Relaxed structures from a DFT study of W at the Σ11 (113)[1-10] symmetric tilt grain boundary in fcc Ir

They can include metastable forms and reference structures, such as a clean host or a free molecule. Learned potentials proposed many of the starting structures, and made any amorphous part.

A periodic cell (Ir153W), relaxed in r2SCAN with the first 21 atoms held:
154
Lattice="9.5158 -4.5086 0 0 9.0173 0 0 0 25.7641" pbc="T T T"
Ir 7.477 -2.276 0
Ir 0.68 2.233 0
Ir 3.399 2.233 0
Ir 6.117 2.233 0
Ir 8.836 2.233 0
Ir 2.039 6.741 0
Ir 4.758 6.741 0
Ir 2.039 0.203 1.291
Ir 4.758 0.203 1.291
Ir 7.477 0.203 1.291
Ir 0.68 4.712 1.291
Ir 3.399 4.712 1.291
Ir 6.117 4.712 1.291
Ir 8.836 4.712 1.291
Ir 2.039 0.203 24.473
Ir 4.758 0.203 24.473
Ir 7.477 0.203 24.473
Ir 0.68 4.712 24.473
Ir 3.399 4.712 24.473
Ir 6.117 4.712 24.473
Ir 8.836 4.712 24.473
Ir 6.119 -1.839 2.34
Ir 8.839 -1.839 2.341
Ir 2.042 2.669 2.343
Ir 4.76 2.67 2.341
Ir 7.481 2.669 2.339
Ir 0.683 7.179 2.342
Ir 3.401 7.179 2.342
Ir 0.679 0.622 3.556
Ir 3.396 0.622 3.556
Ir 6.117 0.621 3.555
Ir 8.836 0.62 3.555
Ir 2.038 5.129 3.557
Ir 4.757 5.129 3.556
Ir 7.475 5.13 3.554
Ir 4.757 -1.435 4.692
Ir 7.475 -1.435 4.693
Ir 0.678 3.072 4.696
Ir 3.399 3.072 4.696
Ir 6.118 3.074 4.693
Ir 8.836 3.073 4.692
Ir 2.039 7.582 4.698
Ir 8.826 -3.484 5.845
Ir 4.771 1.024 5.846
Ir 2.041 1.032 5.871
Ir 7.479 1.025 5.865
Ir 0.68 5.536 5.866
Ir 3.402 5.536 5.866
Ir 6.119 5.534 5.866
Ir 3.397 -1.017 7.015
Ir 6.118 -1.021 7.02
Ir 8.836 -1.023 7.018
Ir 2.038 3.489 7.016
Ir 4.756 3.485 7.017
Ir 7.475 3.487 7.02
Ir 0.679 8.001 7.015
Ir 7.481 -3.066 8.19
Ir 0.69 1.444 8.201
Ir 3.392 1.443 8.2
Ir 6.115 1.443 8.191
Ir 8.833 1.458 8.18
Ir 2.041 5.933 8.179
Ir 4.764 5.967 8.18
Ir 2.041 -0.608 9.327
Ir 4.757 -0.613 9.327
Ir 7.478 -0.613 9.327
Ir 0.684 3.882 9.324
Ir 3.397 3.881 9.324
Ir 6.12 3.896 9.327
Ir 8.84 3.895 9.327
Ir 6.088 -2.661 10.542
Ir 8.849 -2.661 10.536
Ir 4.743 1.847 10.536
Ir 7.503 1.847 10.541
Ir 0.69 6.353 10.546
Ir 3.384 6.352 10.546
W 2.037 1.844 10.561
Ir 0.686 -0.185 11.584
Ir 3.392 -0.185 11.583
Ir 6.116 -0.197 11.59
Ir 8.838 -0.196 11.591
Ir 2.039 4.285 11.582
Ir 4.757 4.312 11.592
Ir 7.478 4.312 11.59
Ir 4.774 -2.26 12.894
Ir 7.482 -2.229 12.883
Ir 8.827 2.246 12.894
Ir 0.694 2.287 12.874
Ir 3.391 2.288 12.873
Ir 6.118 2.279 12.883
Ir 2.042 6.818 12.896
Ir 0.676 -0.201 14.168
Ir 3.407 -0.201 14.168
Ir 6.12 -0.202 14.17
Ir 8.836 -0.206 14.173
Ir 2.041 4.312 14.172
Ir 4.764 4.303 14.173
Ir 7.48 4.307 14.17
Ir 6.119 -2.667 15.231
Ir 8.828 -2.674 15.238
Ir 2.039 1.843 15.22
Ir 4.767 1.835 15.237
Ir 7.476 1.841 15.23
Ir 0.681 6.351 15.219
Ir 3.399 6.351 15.218
Ir 2.041 -0.618 16.439
Ir 4.759 -0.62 16.439
Ir 7.478 -0.619 16.441
Ir 0.681 3.89 16.439
Ir 3.4 3.89 16.439
Ir 6.12 3.89 16.441
Ir 8.838 3.888 16.439
Ir 7.477 -3.071 17.58
Ir 0.681 1.437 17.576
Ir 3.398 1.437 17.576
Ir 6.118 1.438 17.58
Ir 8.838 1.436 17.579
Ir 2.039 5.947 17.578
Ir 4.757 5.945 17.578
Ir 3.399 -1.024 18.747
Ir 6.118 -1.025 18.749
Ir 8.838 -1.025 18.748
Ir 2.04 3.484 18.748
Ir 4.758 3.483 18.747
Ir 7.478 3.484 18.749
Ir 0.681 7.993 18.747
Ir 8.839 -3.484 19.901
Ir 2.041 1.026 19.899
Ir 4.759 1.025 19.901
Ir 7.477 1.026 19.898
Ir 0.682 5.534 19.899
Ir 3.401 5.534 19.898
Ir 6.121 5.534 19.896
Ir 4.761 -1.439 21.07
Ir 7.48 -1.438 21.069
Ir 0.683 3.07 21.069
Ir 3.4 3.07 21.07
Ir 6.12 3.071 21.07
Ir 8.839 3.07 21.069
Ir 2.042 7.579 21.068
Ir 0.68 0.618 22.207
Ir 3.4 0.619 22.208
Ir 6.119 0.619 22.205
Ir 8.838 0.619 22.207
Ir 2.04 5.128 22.207
Ir 4.759 5.128 22.207
Ir 7.477 5.128 22.206
Ir 6.119 -1.838 23.422
Ir 8.838 -1.838 23.421
Ir 2.041 2.67 23.422
Ir 4.76 2.67 23.421
Ir 7.479 2.67 23.422
Ir 0.682 7.178 23.422
Ir 3.4 7.178 23.422

A periodic cell (Ir153W), relaxed in r2SCAN with the first 21 atoms held:
154
Lattice="9.5158 -4.5086 0 0 9.0173 0 0 0 25.7641" pbc="T T T"
Ir 7.477 -2.276 0
Ir 0.68 2.233 0
Ir 3.399 2.233 0
Ir 6.117 2.233 0
Ir 8.836 2.233 0
Ir 2.039 6.741 0
Ir 4.758 6.741 0
Ir 2.039 0.203 1.291
Ir 4.758 0.203 1.291
Ir 7.477 0.203 1.291
Ir 0.68 4.712 1.291
Ir 3.399 4.712 1.291
Ir 6.117 4.712 1.291
Ir 8.836 4.712 1.291
Ir 2.039 0.203 24.473
Ir 4.758 0.203 24.473
Ir 7.477 0.203 24.473
Ir 0.68 4.712 24.473
Ir 3.399 4.712 24.473
Ir 6.117 4.712 24.473
Ir 8.836 4.712 24.473
Ir 6.12 -1.838 2.342
Ir 8.839 -1.839 2.339
Ir 2.043 2.67 2.341
Ir 4.759 2.67 2.34
Ir 7.478 2.67 2.34
Ir 0.682 7.179 2.342
Ir 3.401 7.178 2.341
Ir 0.68 0.621 3.555
Ir 3.398 0.622 3.561
Ir 6.115 0.621 3.556
Ir 8.834 0.623 3.556
Ir 2.038 5.129 3.558
Ir 4.757 5.129 3.558
Ir 7.476 5.132 3.556
Ir 4.757 -1.436 4.696
Ir 7.476 -1.438 4.695
Ir 0.667 3.072 4.674
Ir 3.398 3.077 4.698
Ir 6.128 3.072 4.674
Ir 8.836 3.07 4.695
Ir 2.038 7.581 4.695
Ir 8.837 -3.478 5.866
Ir 2.044 1.033 5.867
Ir 4.755 1.033 5.867
Ir 7.479 1.031 5.867
Ir 0.684 5.538 5.868
Ir 3.4 5.535 5.862
Ir 6.116 5.537 5.869
Ir 3.397 -1.048 7.007
Ir 6.122 -1 7.005
Ir 8.836 -1.02 7.014
Ir 2.045 3.487 7.029
Ir 4.749 3.488 7.03
Ir 7.473 3.489 7.014
Ir 0.671 8.018 7.005
Ir 7.476 -3.068 8.187
Ir 0.68 1.443 8.186
Ir 6.119 1.443 8.187
Ir 8.839 1.441 8.187
Ir 3.4 1.458 8.201
Ir 2.052 5.934 8.199
Ir 4.748 5.935 8.198
Ir 2.047 -0.614 9.326
Ir 4.753 -0.614 9.325
Ir 7.451 -0.617 9.323
Ir 0.696 3.892 9.321
W 3.399 3.9 9.344
Ir 6.103 3.893 9.32
Ir 8.864 3.891 9.323
Ir 6.119 -2.669 10.536
Ir 8.838 -2.67 10.537
Ir 7.471 1.838 10.537
Ir 2.045 1.861 10.54
Ir 4.749 1.862 10.539
Ir 0.676 6.349 10.536
Ir 3.397 6.343 10.536
Ir 0.676 -0.221 11.6
Ir 3.398 -0.171 11.604
Ir 6.12 -0.221 11.599
Ir 8.831 -0.205 11.583
Ir 2.022 4.319 11.59
Ir 4.777 4.319 11.591
Ir 7.482 4.303 11.584
Ir 4.76 -2.232 12.878
Ir 7.476 -2.228 12.88
Ir 0.68 2.281 12.882
Ir 3.402 2.282 12.882
Ir 6.122 2.28 12.883
Ir 8.842 2.279 12.88
Ir 2.044 6.785 12.879
Ir 0.682 -0.198 14.176
Ir 3.401 -0.206 14.178
Ir 6.12 -0.198 14.175
Ir 8.84 -0.2 14.171
Ir 2.049 4.304 14.184
Ir 4.753 4.303 14.184
Ir 7.477 4.309 14.171
Ir 6.119 -2.669 15.225
Ir 8.835 -2.668 15.223
Ir 2.039 1.839 15.226
Ir 4.76 1.84 15.225
Ir 7.479 1.841 15.223
Ir 0.68 6.348 15.225
Ir 3.4 6.349 15.223
Ir 2.041 -0.618 16.441
Ir 4.76 -0.618 16.44
Ir 7.479 -0.618 16.44
Ir 0.68 3.891 16.44
Ir 6.12 3.89 16.44
Ir 8.837 3.891 16.44
Ir 3.401 3.889 16.453
Ir 7.477 -3.07 17.577
Ir 0.679 1.439 17.577
Ir 3.399 1.437 17.578
Ir 6.118 1.439 17.577
Ir 8.837 1.439 17.577
Ir 2.039 5.949 17.578
Ir 4.759 5.949 17.578
Ir 3.399 -1.024 18.749
Ir 6.119 -1.024 18.749
Ir 8.837 -1.025 18.749
Ir 2.04 3.484 18.747
Ir 4.759 3.484 18.747
Ir 7.477 3.484 18.749
Ir 0.68 7.993 18.748
Ir 8.838 -3.483 19.899
Ir 2.041 1.026 19.9
Ir 4.76 1.026 19.9
Ir 7.479 1.026 19.898
Ir 0.682 5.534 19.899
Ir 3.401 5.534 19.9
Ir 6.119 5.534 19.899
Ir 4.76 -1.438 21.068
Ir 7.479 -1.438 21.071
Ir 0.682 3.071 21.07
Ir 3.401 3.071 21.071
Ir 6.12 3.071 21.07
Ir 8.838 3.071 21.071
Ir 2.041 7.58 21.068
Ir 0.68 0.62 22.207
Ir 3.399 0.619 22.207
Ir 6.119 0.619 22.207
Ir 8.837 0.619 22.207
Ir 2.04 5.128 22.207
Ir 4.759 5.128 22.207
Ir 7.477 5.128 22.207
Ir 6.119 -1.838 23.421
Ir 8.838 -1.839 23.423
Ir 2.041 2.67 23.421
Ir 4.76 2.67 23.421
Ir 7.479 2.67 23.424
Ir 0.683 7.179 23.42
Ir 3.401 7.179 23.422

A periodic cell (Ir153W), relaxed in r2SCAN with the first 21 atoms held:
154
Lattice="9.5158 -4.5086 0 0 9.0173 0 0 0 25.7641" pbc="T T T"
Ir 7.477 -2.276 0
Ir 0.68 2.233 0
Ir 3.399 2.233 0
Ir 6.117 2.233 0
Ir 8.836 2.233 0
Ir 2.039 6.741 0
Ir 4.758 6.741 0
Ir 2.039 0.203 1.291
Ir 4.758 0.203 1.291
Ir 7.477 0.203 1.291
Ir 0.68 4.712 1.291
Ir 3.399 4.712 1.291
Ir 6.117 4.712 1.291
Ir 8.836 4.712 1.291
Ir 2.039 0.203 24.473
Ir 4.758 0.203 24.473
Ir 7.477 0.203 24.473
Ir 0.68 4.712 24.473
Ir 3.399 4.712 24.473
Ir 6.117 4.712 24.473
Ir 8.836 4.712 24.473
Ir 6.122 -1.837 2.347
Ir 8.84 -1.84 2.34
Ir 2.042 2.67 2.341
Ir 4.759 2.669 2.34
Ir 7.477 2.671 2.348
Ir 0.681 7.178 2.342
Ir 3.402 7.178 2.343
Ir 0.68 0.621 3.557
Ir 3.396 0.62 3.557
Ir 6.115 0.62 3.555
Ir 8.837 0.619 3.556
Ir 2.038 5.128 3.557
Ir 4.755 5.128 3.556
Ir 7.477 5.128 3.555
Ir 4.757 -1.437 4.693
Ir 7.476 -1.436 4.69
Ir 0.682 3.073 4.695
Ir 3.394 3.074 4.694
Ir 6.116 3.072 4.69
Ir 8.836 3.072 4.693
Ir 2.039 7.58 4.694
Ir 8.839 -3.482 5.863
Ir 2.041 1.028 5.869
Ir 4.758 1.026 5.863
Ir 7.478 1.027 5.863
Ir 0.68 5.534 5.868
Ir 3.401 5.534 5.867
Ir 6.119 5.536 5.863
Ir 3.398 -1.025 7.016
Ir 6.116 -1.026 7.017
Ir 8.819 -1.028 6.993
Ir 2.038 3.49 7.025
Ir 4.773 3.48 6.992
Ir 7.475 3.482 7.016
Ir 0.678 7.993 7.017
Ir 7.476 -3.067 8.188
Ir 0.684 1.444 8.187
Ir 3.397 1.444 8.188
Ir 6.121 1.442 8.187
Ir 8.841 1.437 8.191
Ir 2.041 5.949 8.181
Ir 4.756 5.945 8.191
Ir 2.041 -0.643 9.318
Ir 4.763 -0.596 9.312
Ir 7.483 -0.612 9.324
Ir 0.697 3.891 9.345
Ir 3.383 3.891 9.346
Ir 6.114 3.896 9.324
Ir 8.834 3.913 9.312
Ir 6.113 -2.665 10.54
Ir 8.834 -2.667 10.533
Ir 4.758 1.841 10.533
Ir 7.479 1.843 10.54
Ir 2.038 1.862 10.561
Ir 0.685 6.338 10.557
Ir 3.391 6.338 10.556
Ir 0.685 -0.2 11.586
Ir 3.393 -0.202 11.587
Ir 6.097 -0.201 11.59
Ir 8.846 -0.212 11.594
W 2.039 4.308 11.601
Ir 4.748 4.297 11.594
Ir 7.496 4.308 11.59
Ir 4.762 -2.23 12.884
Ir 7.475 -2.226 12.881
Ir 0.657 2.276 12.873
Ir 3.426 2.275 12.873
Ir 6.124 2.282 12.881
Ir 8.837 2.278 12.884
Ir 2.042 6.793 12.879
Ir 2.042 4.336 14.148
Ir 0.684 -0.199 14.178
Ir 3.399 -0.199 14.178
Ir 6.115 -0.2 14.172
Ir 8.842 -0.197 14.176
Ir 4.756 4.312 14.175
Ir 7.484 4.309 14.172
Ir 6.118 -2.666 15.224
Ir 8.84 -2.663 15.228
Ir 4.755 1.846 15.228
Ir 7.477 1.843 15.224
Ir 2.04 1.85 15.217
Ir 0.681 6.348 15.229
Ir 3.398 6.348 15.231
Ir 2.041 -0.616 16.443
Ir 4.759 -0.616 16.441
Ir 7.477 -0.616 16.436
Ir 6.12 3.893 16.436
Ir 8.839 3.893 16.441
Ir 0.677 3.886 16.454
Ir 3.405 3.886 16.455
Ir 7.476 -3.067 17.579
Ir 0.68 1.439 17.576
Ir 3.399 1.439 17.576
Ir 6.119 1.441 17.579
Ir 8.836 1.441 17.576
Ir 2.039 5.947 17.579
Ir 4.759 5.95 17.576
Ir 3.4 -1.024 18.75
Ir 6.118 -1.023 18.749
Ir 8.835 -1.022 18.748
Ir 2.04 3.485 18.75
Ir 4.76 3.486 18.748
Ir 7.478 3.486 18.748
Ir 0.681 7.994 18.749
Ir 8.838 -3.482 19.9
Ir 2.041 1.026 19.899
Ir 4.76 1.026 19.9
Ir 7.479 1.027 19.9
Ir 0.681 5.534 19.901
Ir 3.401 5.535 19.9
Ir 6.119 5.535 19.899
Ir 4.76 -1.437 21.07
Ir 7.481 -1.436 21.068
Ir 0.682 3.071 21.071
Ir 3.401 3.072 21.071
Ir 6.117 3.072 21.067
Ir 8.838 3.072 21.07
Ir 2.041 7.58 21.071
Ir 0.68 0.62 22.207
Ir 3.4 0.62 22.207
Ir 6.118 0.619 22.207
Ir 8.837 0.62 22.208
Ir 2.04 5.129 22.208
Ir 4.759 5.129 22.207
Ir 7.477 5.128 22.207
Ir 6.119 -1.838 23.423
Ir 8.838 -1.838 23.422
Ir 2.041 2.67 23.422
Ir 4.76 2.67 23.422
Ir 7.479 2.67 23.423
Ir 0.682 7.179 23.421
Ir 3.4 7.179 23.421

A periodic cell (Ir153W), relaxed in r2SCAN with the first 21 atoms held:
154
Lattice="9.5158 -4.5086 0 0 9.0173 0 0 0 25.7641" pbc="T T T"
Ir 7.477 -2.276 0
Ir 0.68 2.233 0
Ir 3.399 2.233 0
Ir 6.117 2.233 0
Ir 8.836 2.233 0
Ir 2.039 6.741 0
Ir 4.758 6.741 0
Ir 2.039 0.203 1.291
Ir 4.758 0.203 1.291
Ir 7.477 0.203 1.291
Ir 0.68 4.712 1.291
Ir 3.399 4.712 1.291
Ir 6.117 4.712 1.291
Ir 8.836 4.712 1.291
Ir 2.039 0.203 24.473
Ir 4.758 0.203 24.473
Ir 7.477 0.203 24.473
Ir 0.68 4.712 24.473
Ir 3.399 4.712 24.473
Ir 6.117 4.712 24.473
Ir 8.836 4.712 24.473
Ir 6.12 -1.839 2.341
Ir 8.839 -1.838 2.343
Ir 2.042 2.671 2.341
Ir 4.76 2.671 2.342
Ir 7.479 2.671 2.341
Ir 0.682 7.178 2.341
Ir 3.401 7.179 2.343
Ir 0.679 0.621 3.555
Ir 3.397 0.621 3.554
Ir 6.116 0.621 3.555
Ir 8.831 0.622 3.558
Ir 2.038 5.13 3.557
Ir 4.757 5.129 3.557
Ir 7.479 5.13 3.557
Ir 4.756 -1.435 4.695
Ir 7.476 -1.436 4.692
Ir 0.679 3.074 4.692
Ir 3.398 3.072 4.694
Ir 6.116 3.073 4.693
Ir 8.836 3.073 4.692
Ir 2.039 7.582 4.694
Ir 8.837 -3.481 5.861
Ir 2.042 1.028 5.863
Ir 4.758 1.028 5.862
Ir 7.479 1.028 5.862
Ir 0.682 5.536 5.863
Ir 3.4 5.535 5.864
Ir 6.119 5.536 5.863
Ir 3.398 -1.021 7.019
Ir 6.116 -1.022 7.014
Ir 8.834 -1.022 7.015
Ir 2.037 3.485 7.016
Ir 4.758 3.485 7.015
Ir 7.477 3.487 7.014
Ir 0.68 7.996 7.013
Ir 7.479 -3.072 8.188
Ir 0.67 1.44 8.165
Ir 3.4 1.443 8.19
Ir 6.13 1.439 8.164
Ir 8.837 1.438 8.187
Ir 2.039 5.949 8.187
Ir 4.761 5.949 8.187
Ir 2.042 -0.612 9.327
Ir 4.758 -0.613 9.327
Ir 7.48 -0.612 9.326
Ir 0.685 3.893 9.326
Ir 3.4 3.888 9.316
Ir 6.115 3.893 9.326
Ir 8.837 3.895 9.327
Ir 8.839 -2.662 10.54
Ir 6.131 -2.643 10.528
Ir 7.471 1.847 10.54
Ir 3.397 6.331 10.523
Ir 0.663 6.374 10.528
Ir 2.044 1.846 10.558
Ir 4.749 1.847 10.556
Ir 0.683 -0.193 11.592
Ir 3.398 -0.192 11.598
Ir 6.112 -0.192 11.592
Ir 8.842 -0.196 11.592
Ir 2.057 4.3 11.592
Ir 4.739 4.299 11.592
Ir 7.47 4.313 11.591
Ir 4.759 -2.235 12.88
Ir 7.451 -2.229 12.88
Ir 0.691 2.286 12.881
W 3.402 2.285 12.881
Ir 6.112 2.286 12.88
Ir 8.867 2.28 12.881
Ir 2.045 6.783 12.88
Ir 0.687 -0.196 14.172
Ir 3.402 -0.196 14.166
Ir 6.116 -0.195 14.172
Ir 8.846 -0.199 14.172
Ir 2.062 4.295 14.172
Ir 4.743 4.298 14.172
Ir 7.474 4.31 14.171
Ir 8.841 -2.664 15.223
Ir 6.133 -2.645 15.234
Ir 2.047 1.844 15.205
Ir 4.752 1.844 15.204
Ir 7.474 1.845 15.223
Ir 3.399 6.33 15.239
Ir 0.665 6.371 15.234
Ir 2.042 -0.613 16.437
Ir 4.758 -0.613 16.436
Ir 7.48 -0.614 16.437
Ir 0.685 3.892 16.437
Ir 3.401 3.888 16.448
Ir 6.116 3.892 16.436
Ir 8.837 3.895 16.437
Ir 7.477 -3.072 17.576
Ir 0.669 1.439 17.598
Ir 3.399 1.443 17.574
Ir 6.129 1.439 17.599
Ir 8.836 1.436 17.576
Ir 2.038 5.948 17.576
Ir 4.76 5.948 17.576
Ir 3.4 -1.022 18.744
Ir 8.836 -1.022 18.749
Ir 2.039 3.484 18.748
Ir 4.761 3.484 18.748
Ir 7.479 3.486 18.749
Ir 6.118 -1.023 18.751
Ir 0.681 7.994 18.75
Ir 8.838 -3.483 19.901
Ir 2.043 1.027 19.9
Ir 4.758 1.027 19.9
Ir 7.48 1.027 19.902
Ir 0.682 5.535 19.9
Ir 3.4 5.534 19.899
Ir 6.119 5.535 19.899
Ir 4.76 -1.437 21.07
Ir 7.479 -1.438 21.072
Ir 0.683 3.072 21.071
Ir 3.401 3.07 21.07
Ir 6.12 3.072 21.07
Ir 8.839 3.071 21.072
Ir 2.042 7.58 21.069
Ir 0.681 0.619 22.208
Ir 3.4 0.62 22.209
Ir 6.118 0.62 22.208
Ir 8.834 0.62 22.205
Ir 2.04 5.128 22.206
Ir 4.759 5.128 22.206
Ir 7.481 5.129 22.206
Ir 6.12 -1.839 23.422
Ir 8.839 -1.838 23.422
Ir 2.042 2.67 23.423
Ir 4.761 2.671 23.422
Ir 7.479 2.671 23.422
Ir 0.682 7.178 23.423
Ir 3.401 7.179 23.42

A slab (Ir153W), relaxed in r2SCAN with the first 21 atoms held:
154
Lattice="9.5158 -4.5086 0 0 9.0173 0 0 0 37.1" pbc="T T F"
Ir 2.036 0.199 17.839
Ir 4.755 0.199 17.839
Ir 7.474 0.199 17.839
Ir 0.677 4.708 17.839
Ir 3.396 4.707 17.839
Ir 6.114 4.707 17.839
Ir 8.833 4.707 17.839
Ir 7.474 -2.278 19.133
Ir 0.677 2.231 19.133
Ir 3.396 2.231 19.133
Ir 6.114 2.231 19.133
Ir 8.833 2.231 19.133
Ir 2.036 6.739 19.133
Ir 4.755 6.739 19.133
Ir 2.036 0.206 20.416
Ir 4.755 0.206 20.416
Ir 7.474 0.206 20.416
Ir 0.677 4.715 20.416
Ir 3.396 4.715 20.416
Ir 6.114 4.715 20.416
Ir 8.833 4.715 20.416
Ir 4.75 -2.22 6.486
Ir 7.459 -2.213 6.511
Ir 0.684 2.313 6.476
Ir 3.389 2.313 6.475
Ir 6.13 2.295 6.51
Ir 8.838 2.288 6.486
Ir 2.035 6.828 6.479
Ir 0.674 -0.185 7.394
Ir 3.393 -0.185 7.394
Ir 6.099 -0.188 7.393
Ir 8.831 -0.189 7.393
Ir 2.034 4.34 7.384
Ir 4.752 4.32 7.395
Ir 7.484 4.32 7.392
W 2.036 1.836 8.61
Ir 6.081 -2.7 8.666
Ir 8.855 -2.699 8.663
Ir 4.732 1.81 8.662
Ir 7.505 1.808 8.666
Ir 0.687 6.324 8.674
Ir 3.384 6.323 8.675
Ir 2.037 -0.578 9.764
Ir 4.753 -0.614 9.792
Ir 7.478 -0.617 9.786
Ir 0.691 3.87 9.777
Ir 3.383 3.87 9.777
Ir 6.113 3.892 9.786
Ir 8.837 3.894 9.791
Ir 7.474 -3.072 10.936
Ir 0.682 1.433 10.939
Ir 3.387 1.434 10.939
Ir 6.112 1.437 10.937
Ir 8.827 1.45 10.953
Ir 2.035 5.91 10.956
Ir 4.76 5.959 10.953
Ir 3.388 -1.025 12.093
Ir 6.114 -1.023 12.095
Ir 8.833 -1.026 12.092
Ir 2.035 3.478 12.1
Ir 4.752 3.482 12.092
Ir 7.471 3.486 12.095
Ir 0.68 7.993 12.093
Ir 8.824 -3.487 13.291
Ir 2.037 1.027 13.271
Ir 4.764 1.021 13.29
Ir 7.474 1.022 13.272
Ir 0.678 5.531 13.277
Ir 3.395 5.531 13.277
Ir 6.114 5.53 13.273
Ir 4.753 -1.439 14.425
Ir 7.473 -1.436 14.424
Ir 0.675 3.068 14.426
Ir 3.396 3.069 14.426
Ir 6.114 3.072 14.423
Ir 8.834 3.07 14.424
Ir 2.036 7.58 14.421
Ir 0.677 0.617 15.58
Ir 3.394 0.617 15.58
Ir 6.111 0.618 15.577
Ir 8.831 0.616 15.579
Ir 2.036 5.125 15.578
Ir 4.755 5.126 15.578
Ir 7.475 5.127 15.577
Ir 6.115 -1.842 16.788
Ir 8.835 -1.842 16.788
Ir 2.037 2.666 16.788
Ir 4.755 2.667 16.787
Ir 7.475 2.666 16.787
Ir 0.678 7.176 16.787
Ir 3.396 7.176 16.787
Ir 6.114 -1.836 21.468
Ir 8.833 -1.836 21.468
Ir 2.036 2.672 21.468
Ir 4.755 2.672 21.468
Ir 7.474 2.672 21.468
Ir 0.677 7.181 21.468
Ir 3.395 7.181 21.468
Ir 0.677 0.623 22.69
Ir 3.395 0.623 22.69
Ir 6.114 0.623 22.691
Ir 8.833 0.623 22.69
Ir 2.036 5.132 22.691
Ir 4.755 5.132 22.69
Ir 7.474 5.132 22.691
Ir 4.755 -1.432 23.815
Ir 7.474 -1.432 23.815
Ir 0.677 3.076 23.815
Ir 3.396 3.076 23.815
Ir 6.115 3.076 23.815
Ir 8.833 3.076 23.815
Ir 2.036 7.585 23.815
Ir 8.833 -3.48 25.004
Ir 2.036 1.029 25.004
Ir 4.755 1.029 25.004
Ir 7.474 1.029 25.004
Ir 0.677 5.537 25.004
Ir 3.396 5.537 25.004
Ir 6.114 5.537 25.004
Ir 3.394 -1.022 26.151
Ir 6.113 -1.022 26.151
Ir 8.832 -1.022 26.151
Ir 2.035 3.487 26.151
Ir 4.754 3.487 26.151
Ir 7.473 3.487 26.151
Ir 0.676 7.996 26.151
Ir 7.474 -3.069 27.312
Ir 0.677 1.44 27.312
Ir 3.396 1.44 27.312
Ir 6.115 1.44 27.312
Ir 8.834 1.44 27.312
Ir 2.037 5.949 27.312
Ir 4.755 5.949 27.312
Ir 2.036 -0.64 28.427
Ir 4.755 -0.64 28.427
Ir 7.474 -0.64 28.427
Ir 0.677 3.869 28.427
Ir 3.396 3.869 28.427
Ir 6.115 3.869 28.427
Ir 8.834 3.869 28.426
Ir 6.112 -2.63 29.715
Ir 8.831 -2.63 29.716
Ir 2.034 1.878 29.716
Ir 4.753 1.878 29.716
Ir 7.472 1.878 29.716
Ir 0.675 6.387 29.716
Ir 3.393 6.387 29.716
Ir 0.677 -0.146 30.603
Ir 3.396 -0.146 30.603
Ir 6.115 -0.146 30.603
Ir 8.833 -0.146 30.603
Ir 2.036 4.363 30.603
Ir 4.755 4.363 30.603
Ir 7.474 4.363 30.603
